Relaxed structures from a DFT study of N on O's site in amorphous In-Ga-Zn oxide (In:Ga:Zn = 4:1:1)

They can include metastable forms and reference structures, such as a clean host or a free molecule. Learned potentials proposed many of the starting structures, and made any amorphous part.

A periodic cell (Ga12In48NO101Zn12, charge +1), relaxed in r2SCAN:
174
Lattice="13.1555 0 0 0 13.1555 0 0 0 13.1555" pbc="T T T"
O 1.237 0.613 0.194
O 4.973 3.437 0.249
In 8.596 3.496 0.165
In 3.389 7.378 0.219
In 7.077 6.918 0.456
O 9.596 11.158 0.524
O 2.326 5.574 0.765
O 2.493 11.479 0.8
Ga 11.536 1.575 0.893
In 6.067 1.7 0.922
O 9.72 1.862 0.966
In 3.124 0.384 1.101
O 0.845 8.242 1.165
In 0.43 11.973 1.226
O 11.662 12.913 1.174
O 11.972 5.243 1.305
In 10.378 6.659 1.339
O 5.403 11.018 1.383
O 8.717 8.079 1.528
O 7.546 0.237 1.605
In 3.661 4.212 1.639
O 7.474 3.094 1.88
In 0.652 6.318 1.988
In 3.656 10.028 1.964
O 6.332 5.956 2.119
O 2.841 2.344 2.212
O 3.711 7.955 2.204
O 4.852 0.562 2.425
O 12.337 10.662 2.431
In 10.412 11.417 2.429
N 12.04 2.386 2.572
Ga 12.043 4.255 2.829
O 1.411 0.004 2.876
In 6.379 12.102 2.862
In 8.866 1.492 2.952
O 11.913 7.328 2.967
O 0.805 4.387 3.092
O 9.426 5.772 3.079
In 7.594 4.749 3.217
In 0.048 8.969 3.184
O 8.319 10.936 3.208
In 0.972 2.133 3.265
In 5.041 6.968 3.431
O 6.129 8.786 3.44
In 8.175 8.855 3.357
O 2.035 10.102 3.41
O 11.043 1.952 3.571
O 3.939 5.058 3.567
O 1.576 7.012 3.907
O 10.088 12.821 3.901
In 3.925 1.663 3.98
O 7.408 0.416 4.258
O 8.395 3.124 4.414
O 5.211 11.177 4.378
O 5.503 2.883 4.455
O 11.489 4.675 4.536
In 10.692 6.785 4.609
O 9.906 8.762 4.564
In 1.633 11.918 4.581
In 2.113 5.093 4.701
O 6.338 5.664 4.829
Zn 8.552 12.086 4.827
In 11.71 0.372 5.017
O 2.438 2.879 5.002
In 2.412 8.696 5.028
O 0.136 1.791 5.233
Ga 5.763 9.522 5.237
O 3.06 0.28 5.299
Zn 9.733 4.079 5.297
O 12.861 11.797 5.302
Ga 5.091 4.383 5.448
O 4.504 8.036 5.401
O 0.183 8.852 5.398
In 7.017 1.986 5.645
O 7.402 8.54 5.655
O 8.909 5.927 5.916
O 2.687 10.652 5.997
In 12.556 3.672 6.149
Ga 7.259 6.733 6.06
In 4.468 12.076 6.184
O 0.859 5.122 6.372
O 3.749 5.287 6.364
Ga 1.849 1.738 6.477
In 9.223 9.306 6.464
O 11.405 6.858 6.638
Zn 12.675 10.289 6.565
O 8.667 11.392 6.566
O 5.778 0.525 6.812
In 0.312 7.133 6.782
O 2.357 7.708 6.886
O 5.63 10.446 6.902
O 11.106 0.371 7.001
O 5.907 3.568 7.003
O 10.667 3.848 6.986
O 8.408 1.45 7.069
Ga 4.156 7.078 7.061
O 1.391 0.212 7.495
O 6.143 6.695 7.536
O 10.918 9.957 7.582
Zn 10.459 11.842 7.621
O 0.284 2.567 7.692
O 3.144 2.464 7.775
In 9.954 5.887 7.808
Ga 2.392 10.585 7.837
In 7.591 12.833 7.762
Zn 12.737 0.473 8.008
Zn 9.562 2.65 8.038
O 8.909 7.97 8.091
O 0.64 10.351 8.18
O 3.614 12.002 8.227
In 5.105 1.846 8.312
In 3.144 4.516 8.343
In 6.7 4.509 8.733
O 8.748 4.465 8.721
O 3.823 6.536 8.857
O 0.447 7.049 8.865
O 3.387 9.373 8.854
Zn 7.141 7.798 8.999
In 5.106 10.588 9.016
O 9.089 12.13 9.186
In 2.378 0.29 9.342
O 6.74 2.479 9.416
Ga 0.427 3.229 9.374
O 6.461 12.259 9.399
O 11.953 12.396 9.42
In 10.324 8.824 9.455
O 10.02 1.766 9.731
In 2.178 7.872 9.655
O 6.795 9.55 9.668
O 1.661 4.524 9.761
O 10.289 6.6 9.895
O 4.621 4.142 10.023
O 12.115 4.137 9.998
Ga 10.404 13.153 10.036
O 4.186 1.119 10.093
O 0.863 1.633 10.248
O 6.976 6.14 10.164
In 12.294 6.245 10.219
In 0.017 10.741 10.185
Ga 7.86 11.018 10.266
O 12.069 8.953 10.469
Zn 8.189 2.252 10.576
O 1.677 11.982 10.598
In 4.905 6.129 10.756
Zn 8.874 5.542 10.867
O 9.319 9.979 10.868
Zn 11.039 2.945 11.057
O 4.601 11.15 11.126
Zn 5.432 12.936 11.103
O 1.445 9.197 11.172
O 9.29 3.708 11.402
O 2.924 6.721 11.359
In 4.174 2.652 11.59
O 10.23 13.119 11.828
In 1.65 5.106 11.863
In 2.683 10.727 11.909
O 7.202 11.783 11.896
O 0.082 6.43 12.004
Ga 0.831 1.822 12.089
O 2.193 3.132 12.27
O 7.486 1.746 12.362
O 12.231 2.31 12.493
In 12.913 8.591 12.508
O 7.191 8.73 12.568
In 5.817 10.244 12.644
O 12.868 10.835 12.551
O 4.616 0.787 12.723
O 5.223 6.497 12.742
Zn 11.235 11.741 12.659
In 9.205 9.256 12.866
O 3.882 9.334 12.99
In 8.513 13.056 12.974
O 8.716 5.67 13.083
O 10.925 8.093 13.053

A periodic cell (Ga12In48NO101Zn12, charge +1), relaxed in HSE06:
174
Lattice="13.1555 0 0 0 13.1555 0 0 0 13.1555" pbc="T T T"
O 8.756 5.621 0.107
O 1.253 0.612 0.188
In 8.602 3.503 0.179
In 3.522 7.339 0.219
O 4.921 3.415 0.29
In 7.137 6.911 0.47
O 9.609 11.159 0.521
O 2.351 5.607 0.772
O 2.486 11.483 0.797
Ga 11.533 1.593 0.912
In 6.062 1.705 0.925
O 9.725 1.896 0.984
In 3.124 0.383 1.1
O 0.779 8.261 1.171
In 0.422 11.989 1.23
O 11.659 12.929 1.163
O 11.997 5.273 1.321
In 10.372 6.649 1.345
O 5.39 10.983 1.413
O 8.747 8.102 1.528
O 7.545 0.234 1.59
In 3.575 4.158 1.654
O 7.459 3.088 1.878
In 3.621 10.012 1.928
In 0.658 6.343 1.979
O 6.346 5.987 2.121
O 2.803 2.302 2.248
O 3.761 7.955 2.18
O 4.852 0.561 2.401
In 10.423 11.451 2.418
O 12.349 10.709 2.488
N 12.03 2.382 2.599
Ga 12.075 4.255 2.82
O 1.351 0.001 2.888
In 8.848 1.515 2.94
In 6.382 12.104 2.852
O 11.899 7.356 2.974
O 0.832 4.384 3.055
O 9.402 5.808 3.11
In 7.594 4.76 3.186
In 0.048 8.976 3.15
O 8.341 10.95 3.178
In 0.946 2.109 3.328
In 8.181 8.881 3.328
In 5.049 6.954 3.429
O 2.054 10.1 3.404
O 3.926 5.044 3.544
O 6.166 8.741 3.489
O 11.028 1.94 3.553
O 1.603 7.051 3.846
O 10.124 12.795 3.939
In 3.912 1.623 3.989
O 7.436 0.435 4.236
O 8.371 3.133 4.4
O 5.369 11.178 4.447
O 5.461 2.842 4.494
O 11.464 4.688 4.497
In 2.12 5.117 4.649
In 10.682 6.801 4.586
O 9.85 8.751 4.585
In 1.654 11.912 4.568
O 6.318 5.633 4.814
Zn 8.548 12.08 4.811
O 2.405 2.833 5.008
In 2.419 8.698 5.014
In 11.694 0.404 5.058
O 3.154 0.146 5.189
O 0.048 1.864 5.281
Zn 9.716 4.107 5.257
Ga 5.774 9.491 5.268
O 4.495 8 5.387
O 0.186 8.866 5.379
O 12.932 11.89 5.417
Ga 5.084 4.356 5.465
In 7.024 1.974 5.636
O 7.367 8.516 5.737
O 8.889 5.922 5.924
Ga 7.232 6.702 6.039
O 2.671 10.629 5.998
In 12.533 3.753 6.124
O 0.778 5.253 6.174
In 4.492 12.049 6.195
O 3.729 5.249 6.378
In 9.181 9.274 6.475
Zn 12.616 10.258 6.511
Ga 1.787 1.939 6.59
O 11.401 6.876 6.601
O 8.577 11.362 6.559
O 5.789 0.52 6.836
In 0.306 7.17 6.757
O 2.354 7.721 6.865
O 5.528 10.37 6.947
O 5.965 3.562 6.977
O 10.655 3.846 6.959
Ga 4.124 7.037 7.033
O 11.172 0.23 7.051
O 8.419 1.427 7.061
O 1.44 0.38 7.535
O 6.135 6.631 7.528
O 10.891 9.935 7.55
O 0.563 2.969 7.627
Zn 10.308 11.79 7.597
O 3.245 2.534 7.779
In 9.973 5.908 7.758
Ga 2.359 10.623 7.825
In 7.566 12.839 7.779
Zn 12.868 12.861 7.838
Zn 9.587 2.631 8.028
O 8.917 7.968 8.119
O 0.567 10.72 8.134
O 3.597 12.014 8.229
In 5.136 1.856 8.324
In 3.144 4.52 8.42
In 6.726 4.538 8.66
O 8.776 4.503 8.716
O 0.447 7.112 8.843
O 3.822 6.545 8.855
O 3.264 9.427 8.912
Zn 7.128 7.8 8.968
In 5.05 10.573 9.035
O 9.06 12.123 9.189
In 2.393 0.296 9.378
O 6.752 2.541 9.399
Ga 0.463 3.225 9.395
O 6.443 12.23 9.399
In 10.344 8.81 9.458
O 11.94 12.323 9.533
O 9.987 1.758 9.735
In 2.183 7.849 9.704
O 6.731 9.527 9.676
O 1.634 4.595 9.816
O 10.375 6.582 9.826
O 12.108 4.083 9.967
Ga 10.4 13.15 10.014
O 4.199 1.133 10.1
O 4.584 4.139 10.082
O 6.986 6.117 10.12
In 12.359 6.166 10.166
O 0.938 1.675 10.279
In 0.027 10.747 10.257
Ga 7.823 10.983 10.263
O 12.067 8.994 10.47
Zn 8.17 2.258 10.594
Zn 8.918 5.447 10.626
O 1.694 11.985 10.622
In 4.942 6.105 10.744
O 9.274 9.927 10.844
Zn 11.027 2.923 11.06
O 4.596 11.132 11.148
Zn 5.409 12.922 11.108
O 1.43 9.197 11.191
O 9.284 3.723 11.414
O 2.982 6.728 11.376
In 4.153 2.649 11.618
O 10.185 13.12 11.808
In 1.685 5.139 11.897
In 2.683 10.712 11.916
O 7.19 11.761 11.897
O 0.103 6.438 11.952
Ga 0.837 1.847 12.117
O 2.189 3.162 12.315
O 7.487 1.748 12.375
O 12.229 2.304 12.502
In 12.885 8.578 12.501
O 7.198 8.744 12.618
O 12.855 10.838 12.579
O 4.609 0.791 12.726
O 5.314 6.489 12.702
In 5.815 10.238 12.669
Zn 11.232 11.781 12.651
In 9.215 9.265 12.865
O 10.911 8.079 13.042
O 3.88 9.32 12.986
In 8.489 13.038 12.96

A periodic cell (Ga12In48NO101Zn12, net moment 1 μB), relaxed in r2SCAN:
174
Lattice="13.1555 0 0 0 13.1555 0 0 0 13.1555" pbc="T T T"
O 1.134 0.572 0.147
O 4.915 3.411 0.2
In 3.518 7.3 0.163
In 7.12 6.891 0.447
In 8.836 3.715 0.487
O 9.594 11.108 0.62
Ga 11.409 1.461 0.739
In 5.983 1.645 0.815
O 2.39 5.529 0.756
O 2.463 11.463 0.817
O 9.583 1.692 0.993
In 3 0.409 1.14
O 12.102 5.257 1.214
In 10.503 6.653 1.18
O 0.797 8.184 1.211
O 11.635 12.857 1.212
In 0.403 11.947 1.258
O 5.368 10.945 1.408
O 7.4 0.157 1.571
O 8.826 7.932 1.602
In 3.748 4.207 1.679
O 7.348 3.037 1.83
In 3.599 9.976 1.928
In 0.686 6.208 1.995
N 12.123 2.521 2.147
O 9.671 4.729 2.145
O 6.387 5.881 2.081
O 2.777 2.394 2.222
O 3.791 7.903 2.151
O 4.767 0.535 2.422
In 10.418 11.474 2.524
O 12.337 10.68 2.55
Ga 11.537 4.254 2.682
O 1.368 0.053 2.89
In 8.555 1.485 2.883
O 11.805 7.295 2.935
In 6.295 12.055 2.878
In 0.842 2.261 3.171
O 0.693 4.439 3.24
In 7.742 4.836 3.246
In 0.03 8.902 3.159
O 8.453 10.931 3.309
In 5.132 6.973 3.417
O 2.01 10.102 3.394
O 6.279 8.749 3.458
In 8.348 8.731 3.49
O 3.916 5.067 3.58
O 10.099 0.041 3.835
O 1.547 7.068 3.87
In 3.804 1.621 3.969
O 7.294 0.373 4.263
O 8.694 6.536 4.314
O 8.373 3.103 4.403
O 5.224 11.123 4.405
O 5.374 2.818 4.499
O 11.173 4.72 4.468
In 1.642 11.924 4.575
In 2.089 5.131 4.696
In 10.783 6.932 4.691
O 10.125 8.968 4.692
O 6.276 5.631 4.79
Zn 8.598 12.187 4.829
O 12.716 2.011 4.873
O 2.213 2.759 5.022
In 2.435 8.7 4.995
In 11.669 0.311 5.185
Ga 5.835 9.498 5.247
O 3.101 0.197 5.295
O 4.499 8.075 5.312
Ga 5.065 4.382 5.431
O 0.144 8.819 5.414
O 12.876 11.82 5.39
Zn 9.508 4.136 5.535
In 6.94 1.969 5.659
O 7.496 8.609 5.715
Ga 7.384 6.709 5.887
In 12.472 3.791 5.984
O 2.688 10.63 5.978
In 4.516 12.072 6.2
O 0.785 5.193 6.313
O 3.701 5.264 6.347
In 9.268 9.386 6.549
Ga 1.894 1.853 6.628
Zn 12.691 10.259 6.597
O 8.805 11.493 6.57
O 8.389 5.362 6.721
O 11.391 6.719 6.696
In 0.335 7.172 6.813
O 5.774 0.552 6.909
O 8.46 1.35 6.932
O 2.405 7.729 6.86
O 5.693 10.47 6.924
O 5.935 3.58 6.962
O 10.671 3.733 7.032
Ga 4.215 7.084 7.011
O 11.164 0.457 7.199
O 6.101 6.878 7.334
O 1.422 0.275 7.501
O 0.328 2.665 7.524
O 10.995 9.973 7.663
Zn 9.981 2.118 7.833
O 3.197 2.523 7.814
Ga 2.448 10.499 7.811
Zn 10.529 11.84 7.774
In 7.604 12.821 7.792
In 10.055 5.79 8.016
O 8.993 7.972 8.116
Zn 12.839 0.453 8.242
O 0.691 10.4 8.184
O 3.627 11.948 8.218
In 5.17 1.989 8.392
In 7.165 4.538 8.41
In 3.151 4.557 8.389
O 3.857 6.514 8.831
Zn 7.119 7.79 8.824
O 0.51 7.13 8.871
O 3.456 9.348 8.868
In 5.15 10.604 9.059
O 9.063 4.46 9.24
O 9.124 12.083 9.235
In 2.493 0.236 9.331
O 6.904 2.598 9.275
Ga 0.399 3.233 9.27
O 6.537 12.223 9.444
In 10.391 8.782 9.521
O 11.954 12.36 9.509
O 9.989 1.674 9.721
O 1.561 4.575 9.713
In 2.275 7.851 9.703
O 6.818 9.496 9.661
O 12.073 4.111 9.907
O 6.954 6.085 9.928
O 10.441 6.662 9.979
O 4.263 1.081 10.081
O 0.79 1.584 10.092
O 4.445 4.014 10.098
In 12.419 6.195 10.198
In 0.083 10.732 10.203
Ga 10.395 13.106 10.157
Ga 7.907 10.917 10.28
O 12.154 8.992 10.495
O 1.684 12.037 10.636
Zn 8.083 2.222 10.673
In 5.001 5.972 10.672
Zn 10.912 2.977 10.931
Zn 8.887 5.444 10.913
O 9.377 9.927 10.917
O 1.535 9.216 11.184
O 4.651 11.234 11.161
Zn 5.651 13.024 11.185
O 3.003 6.636 11.339
In 4.027 2.572 11.611
O 9.201 3.44 11.688
In 1.695 5.061 11.867
In 2.735 10.786 11.921
O 7.297 11.551 11.945
O 10.234 13.04 11.933
Ga 0.703 1.716 11.978
O 0.168 6.433 11.988
O 7.084 1.196 12.055
O 2.03 3.046 12.187
O 12.089 2.156 12.31
In 12.991 8.585 12.499
O 12.901 10.811 12.601
O 5.321 6.438 12.653
O 7.205 8.723 12.677
In 5.807 10.211 12.661
Zn 11.213 11.603 12.723
O 4.405 0.766 12.755
O 8.767 5.813 12.844
In 9.2 9.234 12.926
O 10.986 8.168 13.02
O 3.875 9.3 12.959
In 8.463 12.943 12.994

A periodic cell (Ga12In48NO101Zn12, net moment 1 μB), relaxed in HSE06:
174
Lattice="13.1555 0 0 0 13.1555 0 0 0 13.1555" pbc="T T T"
O 1.157 0.576 0.15
O 4.867 3.399 0.244
In 3.588 7.282 0.153
In 7.151 6.9 0.446
In 8.833 3.722 0.482
O 9.604 11.111 0.61
O 2.4 5.559 0.737
Ga 11.416 1.469 0.76
In 5.979 1.656 0.809
O 2.462 11.46 0.811
O 9.6 1.721 1.024
In 3.006 0.398 1.14
O 12.104 5.29 1.242
In 10.527 6.689 1.196
O 0.742 8.183 1.215
O 11.641 12.865 1.213
In 0.406 11.956 1.261
O 5.345 10.928 1.434
O 7.4 0.156 1.562
O 8.854 7.938 1.61
In 3.645 4.17 1.689
O 7.351 3.037 1.811
In 3.571 9.952 1.902
In 0.703 6.217 1.992
O 9.663 4.734 2.128
O 6.436 5.916 2.084
O 3.821 7.896 2.127
O 2.765 2.348 2.246
N 12.144 2.541 2.158
O 4.774 0.543 2.406
In 10.43 11.477 2.51
O 12.343 10.691 2.566
Ga 11.492 4.259 2.658
O 1.342 0.041 2.889
In 8.546 1.49 2.872
In 6.27 12.079 2.867
O 11.787 7.318 2.957
In 0.845 2.263 3.202
O 0.822 4.434 3.18
In 7.742 4.835 3.238
In 0.023 8.902 3.154
O 8.503 10.91 3.294
In 5.139 6.957 3.405
O 2.023 10.09 3.39
O 6.303 8.709 3.481
In 8.357 8.728 3.488
O 3.921 5.064 3.554
O 10.114 0.032 3.832
O 1.554 7.085 3.85
In 3.807 1.598 3.981
O 7.313 0.384 4.247
O 8.7 6.5 4.328
O 8.362 3.104 4.394
O 11.182 4.719 4.445
O 5.344 11.129 4.449
O 5.355 2.791 4.541
In 1.654 11.91 4.556
In 2.112 5.158 4.677
In 10.775 6.924 4.696
O 10.099 8.937 4.715
O 6.271 5.609 4.783
Zn 8.598 12.169 4.803
O 12.691 2.035 4.877
O 2.216 2.709 5.034
In 2.43 8.697 4.995
O 3.167 0.097 5.209
In 11.687 0.313 5.155
O 4.486 8.063 5.287
Ga 5.844 9.47 5.257
O 0.143 8.812 5.417
O 12.907 11.851 5.404
Zn 9.496 4.158 5.522
Ga 5.079 4.365 5.458
In 6.946 1.952 5.658
O 7.497 8.593 5.733
Ga 7.37 6.696 5.877
In 12.45 3.808 5.984
O 2.678 10.611 5.978
O 0.76 5.213 6.235
In 4.53 12.039 6.206
O 3.703 5.246 6.349
In 9.257 9.377 6.553
Zn 12.689 10.261 6.586
O 8.761 11.479 6.561
Ga 1.871 1.946 6.685
O 8.379 5.371 6.734
O 11.395 6.69 6.685
In 0.337 7.165 6.804
O 2.402 7.707 6.837
O 5.773 0.54 6.917
O 5.637 10.415 6.949
O 8.428 1.342 6.967
O 5.966 3.568 6.972
O 10.655 3.724 7.011
Ga 4.206 7.069 6.99
O 11.166 0.425 7.165
O 6.081 6.883 7.31
O 1.455 0.343 7.52
O 0.341 2.742 7.533
O 10.981 9.978 7.646
Zn 9.99 2.098 7.817
O 3.227 2.576 7.82
Ga 2.436 10.514 7.807
Zn 10.472 11.833 7.753
In 7.586 12.801 7.794
In 10.038 5.817 8.008
O 8.999 7.983 8.127
Zn 12.846 0.319 8.176
O 0.677 10.491 8.176
O 3.619 11.951 8.22
In 5.179 1.981 8.384
In 7.182 4.529 8.417
In 3.164 4.575 8.431
O 3.852 6.525 8.827
Zn 7.107 7.794 8.797
O 0.501 7.161 8.863
O 3.406 9.366 8.889
In 5.121 10.591 9.07
O 9.075 4.486 9.238
O 9.107 12.069 9.236
O 6.855 2.639 9.324
Ga 0.415 3.215 9.299
In 2.501 0.233 9.354
O 6.524 12.201 9.438
In 10.404 8.784 9.521
O 11.947 12.369 9.523
O 9.975 1.663 9.714
O 1.542 4.604 9.711
In 2.266 7.853 9.718
O 6.777 9.483 9.666
O 12.086 4.076 9.935
O 6.94 6.083 9.894
O 10.497 6.67 9.943
O 4.256 1.106 10.078
O 0.855 1.603 10.133
Ga 10.377 13.097 10.148
O 4.402 4.046 10.157
In 12.451 6.142 10.164
In 0.091 10.752 10.205
Ga 7.878 10.892 10.28
O 12.134 9.065 10.51
O 1.695 12.027 10.637
Zn 8.075 2.218 10.681
In 5.013 5.984 10.661
Zn 10.909 2.946 10.944
Zn 8.906 5.443 10.914
O 9.334 9.884 10.901
O 1.522 9.219 11.189
O 4.642 11.226 11.177
Zn 5.634 13.023 11.183
O 3.029 6.656 11.337
In 4.014 2.583 11.63
O 9.199 3.437 11.695
In 1.716 5.093 11.86
O 0.179 6.447 11.946
In 2.728 10.773 11.923
O 7.282 11.54 11.944
O 10.202 13.034 11.922
Ga 0.718 1.741 12.007
O 7.083 1.184 12.066
O 2.029 3.087 12.211
O 12.097 2.144 12.33
In 12.979 8.594 12.486
O 5.371 6.454 12.623
O 12.906 10.823 12.623
O 7.207 8.755 12.74
In 5.797 10.219 12.684
Zn 11.223 11.632 12.724
O 4.4 0.779 12.755
O 8.771 5.814 12.836
In 9.205 9.245 12.923
O 10.979 8.176 13.009
O 3.872 9.293 12.955
In 8.445 12.921 12.987

A periodic cell (Ga12In48NO101Zn12, charge -1), relaxed in r2SCAN:
174
Lattice="13.1555 0 0 0 13.1555 0 0 0 13.1555" pbc="T T T"
O 1.167 0.576 0.194
O 4.922 3.397 0.238
In 3.461 7.345 0.219
In 7.116 6.874 0.438
In 8.836 3.68 0.469
O 9.626 11.08 0.567
In 6.006 1.631 0.816
O 2.389 5.546 0.784
O 2.492 11.47 0.835
O 9.595 1.661 0.944
Ga 11.464 1.487 0.974
In 3.025 0.404 1.174
In 10.526 6.601 1.165
O 0.829 8.13 1.18
O 11.635 12.816 1.184
O 12.082 5.157 1.262
In 0.419 11.939 1.272
O 5.406 10.956 1.404
O 7.432 0.142 1.554
O 8.853 7.896 1.581
In 3.732 4.207 1.692
O 7.367 3.014 1.834
In 0.646 6.16 2.021
In 3.643 10.01 1.955
O 9.651 4.688 2.146
O 6.412 5.885 2.095
O 2.774 2.385 2.247
O 3.804 7.941 2.204
O 4.794 0.542 2.438
In 10.438 11.422 2.473
N 11.912 2.277 2.612
O 12.359 10.644 2.552
Ga 11.474 4.1 2.69
O 1.353 0.036 2.876
In 8.614 1.466 2.865
O 11.842 7.271 2.913
In 6.321 12.062 2.877
In 0.811 2.269 3.116
In 0.079 8.874 3.138
O 0.781 4.414 3.255
In 7.729 4.791 3.252
O 8.471 10.887 3.262
In 5.155 6.975 3.429
O 2.028 10.098 3.397
O 6.305 8.746 3.479
In 8.368 8.694 3.461
O 3.944 5.091 3.584
O 10.102 13.143 3.787
O 1.545 7.064 3.89
In 3.844 1.663 3.986
O 7.331 0.352 4.259
O 8.7 6.511 4.299
O 5.462 2.843 4.434
O 8.411 3.068 4.411
O 5.208 11.109 4.383
O 11.205 4.688 4.489
In 1.629 11.928 4.56
In 2.12 5.124 4.733
In 10.798 6.887 4.657
O 10.132 8.92 4.666
O 6.274 5.627 4.8
Zn 8.651 12.152 4.77
In 11.775 0.478 4.915
In 2.458 8.7 5.001
O 2.493 2.912 5.128
O 3.082 0.2 5.229
O 0.075 1.933 5.162
Ga 5.875 9.53 5.258
O 12.856 11.895 5.342
Ga 5.043 4.362 5.413
O 4.538 8.118 5.374
O 0.156 8.842 5.404
Zn 9.52 4.141 5.533
In 6.958 1.957 5.656
O 7.493 8.59 5.75
Ga 7.385 6.697 5.883
In 12.485 3.791 6.035
O 2.704 10.643 5.973
In 4.473 12.095 6.167
O 0.8 5.192 6.363
O 3.725 5.283 6.373
In 9.3 9.334 6.53
Zn 12.682 10.313 6.535
O 8.807 11.429 6.492
Ga 1.801 1.908 6.561
O 8.394 5.354 6.701
O 11.388 6.704 6.672
In 0.325 7.195 6.806
O 2.399 7.712 6.849
O 5.708 0.575 6.87
O 5.923 3.565 6.943
O 5.826 10.636 6.923
O 11.115 0.491 6.955
O 8.343 1.29 7.042
O 10.659 3.697 7.039
Ga 4.221 7.072 7.032
O 6.12 6.817 7.371
O 1.427 0.308 7.47
O 0.271 2.666 7.626
O 11.005 9.988 7.615
Zn 10.503 11.879 7.609
In 7.481 12.636 7.67
Zn 9.948 2.052 7.777
Ga 2.434 10.552 7.806
O 3.11 2.519 7.901
Zn 12.778 0.46 7.984
In 10.039 5.802 8.011
O 9.001 7.954 8.125
O 0.677 10.435 8.138
O 3.612 11.99 8.208
In 5.144 1.998 8.367
In 3.067 4.566 8.417
In 7.083 4.635 8.399
O 3.815 6.524 8.842
O 3.46 9.366 8.81
O 0.439 7.233 8.876
Zn 7.124 7.803 8.858
In 5.116 10.656 9.076
O 9.103 12 9.132
O 8.987 4.52 9.225
In 2.462 0.325 9.313
O 11.941 12.437 9.349
O 6.717 2.792 9.406
Ga 0.368 3.182 9.368
O 6.524 12.25 9.45
In 10.441 8.774 9.491
O 6.768 9.513 9.642
O 9.93 1.654 9.693
O 1.421 4.663 9.72
In 2.254 7.89 9.681
O 10.537 6.655 9.94
O 12.011 3.995 10.005
O 6.897 6.137 9.979
Ga 10.343 13.06 10.042
O 4.266 1.1 10.09
In 0.082 10.828 10.146
O 0.863 1.615 10.225
O 4.244 4.105 10.217
In 12.488 6.047 10.152
Ga 7.903 10.903 10.259
O 12.104 9.182 10.547
Zn 8.047 2.24 10.606
O 1.709 12.053 10.597
In 4.953 6.014 10.722
Zn 8.905 5.414 10.92
O 9.316 9.836 10.871
Zn 10.904 2.814 11.047
O 1.531 9.252 11.148
O 4.64 11.246 11.174
Zn 5.652 13.045 11.183
O 2.974 6.719 11.362
In 4.016 2.572 11.641
O 9.184 3.423 11.666
O 10.227 12.955 11.817
In 1.729 5.097 11.887
In 2.715 10.808 11.934
O 7.311 11.547 11.928
O 7.099 1.195 12.04
O 0.153 6.433 11.967
Ga 0.706 1.767 12.088
O 2.037 3.096 12.28
O 12.093 2.154 12.479
In 13.001 8.592 12.461
O 12.961 10.824 12.636
O 5.27 6.455 12.716
O 7.205 8.717 12.694
In 5.816 10.215 12.651
Zn 11.263 11.623 12.682
O 4.414 0.763 12.769
O 8.771 5.793 12.834
In 9.221 9.204 12.893
O 11.008 8.133 13.015
O 3.873 9.325 12.979
In 8.502 12.95 12.961
